Relaxed point defects in BLiBe2O4 (I-42m)

Each is one defect in a periodic cell, named by the atoms that it adds and removes. Nearby atoms may have rearranged, and its site needn't be the most stable one. Unless it was free, the lattice is the bulk crystal's, which may come from another functional.

One O vacancy (B16Be32Li16O63), relaxed in r2SCAN:
127
Lattice="0 -7.918 -7.0823 -7.918 0 -7.0823 0 7.918 -7.0823" pbc="T T T"
Be -7.91 -1.969 -19.475
O -6.768 -1.142 -18.598
B -5.952 1.966 -17.719
O -6.771 -2.818 -16.803
O -5.097 -1.142 -16.803
O -6.779 1.139 -16.811
Be -7.913 -5.943 -15.922
Be -5.934 -3.968 -15.92
Be -7.915 -1.979 -15.934
Be -3.952 -1.977 -15.924
Be -5.938 0 -15.931
O -4.794 -3.121 -15.054
O -7.08 -0.836 -15.058
O -4.795 0.838 -15.059
O -7.08 3.123 -15.059
O -7.075 -4.805 -15.041
O -3.114 -0.834 -15.048
B -3.961 -3.961 -14.16
Li -5.938 -1.978 -14.159
B -3.956 0.004 -14.159
Li -5.937 1.981 -14.16
B -7.914 3.962 -14.159
B -7.853 -7.853 -14.098
Li -6.014 -6.014 -14.077
Li -1.961 -1.961 -14.137
O -4.802 -4.802 -13.27
O -7.085 -3.121 -13.265
O -3.124 -3.124 -13.263
O -4.794 -0.833 -13.265
O -7.081 0.837 -13.266
O -3.121 0.843 -13.264
O -4.793 3.125 -13.268
O -7.075 4.797 -13.264
O -0.801 -0.801 -13.24
Be -5.94 -3.96 -12.401
Be -3.959 -1.979 -12.392
Be -5.938 0.003 -12.39
Be -1.969 0.008 -12.393
Be -7.915 1.98 -12.39
Be -3.958 1.983 -12.391
Be -0.045 1.983 -12.399
Be -5.935 3.96 -12.391
Be -1.985 3.966 -12.389
Be -3.952 5.933 -12.389
Be -5.935 7.873 -12.399
O -5.124 -6.791 -11.546
O -6.791 -5.124 -11.546
O -2.818 -5.106 -11.519
O -5.106 -2.818 -11.519
O -1.139 -2.812 -11.522
O -6.776 -1.141 -11.518
O -2.812 -1.139 -11.522
O -5.1 1.146 -11.518
O -1.142 1.15 -11.516
O -6.772 2.818 -11.518
O -2.817 2.822 -11.512
O -5.096 5.101 -11.512
Li -7.916 -3.958 -10.624
Li -3.959 -3.959 -10.626
B -5.94 -1.977 -10.62
B -1.977 -1.977 -10.625
Li -7.915 0.003 -10.616
Li -3.958 0.003 -10.623
Li -0.001 -0.001 -10.631
B -5.937 1.981 -10.619
B -1.983 1.988 -10.613
Li -7.915 3.96 -10.623
Li -3.957 3.961 -10.609
B -5.93 5.935 -10.613
B -1.976 5.942 -10.614
O -2.812 -6.777 -9.722
O -5.11 -5.11 -9.747
O -1.14 -5.101 -9.728
O -6.777 -2.812 -9.722
O -2.814 -2.814 -9.73
O -5.101 -1.14 -9.728
O -1.141 -1.141 -9.727
O -6.772 1.146 -9.727
O -2.818 1.147 -9.721
O -5.101 2.817 -9.722
O -1.142 2.821 -9.72
O -2.812 5.106 -9.718
Be -3.96 -5.94 -8.857
Be -5.94 -3.96 -8.857
Be -1.978 -3.96 -8.856
Be -3.96 -1.978 -8.856
Be -1.979 0.003 -8.851
Be -1.962 -7.915 -8.834
Be -7.915 -1.962 -8.834
Be -5.943 0.005 -8.84
Be -3.968 1.984 -8.838
Be 0 1.98 -8.848
Be -1.977 3.966 -8.841
O -0.818 -7.066 -7.962
O -3.125 -4.795 -7.983
O -4.795 -3.125 -7.983
O -0.833 -3.125 -7.98
O -7.066 -0.818 -7.962
O -3.125 -0.833 -7.98
O -4.805 0.843 -7.958
O -0.836 0.838 -7.975
O -3.121 3.124 -7.972
O -0.834 4.804 -7.966
Li -1.978 -5.938 -7.088
B -3.959 -3.959 -7.085
B 0 -3.959 -7.08
Li -5.938 -1.978 -7.088
Li -1.979 -1.979 -7.088
B -3.959 0 -7.08
B 0.001 0.001 -7.079
Li -1.978 1.98 -7.077
O -0.846 -4.791 -6.184
O -3.121 -3.121 -6.188
O -4.791 -0.846 -6.184
O -0.837 -0.837 -6.185
O -3.121 0.833 -6.183
O -0.833 3.123 -6.182
Be -0.001 -1.977 -5.308
Be -1.977 -0.001 -5.308
Be -3.96 1.978 -5.319
Be -1.979 3.959 -5.309
O -1.143 -2.814 -4.431
O -2.814 -1.143 -4.431
O -1.141 1.142 -4.435
Li -3.958 0.002 -3.542
B -1.977 1.978 -3.538
O -1.139 -1.139 -2.637
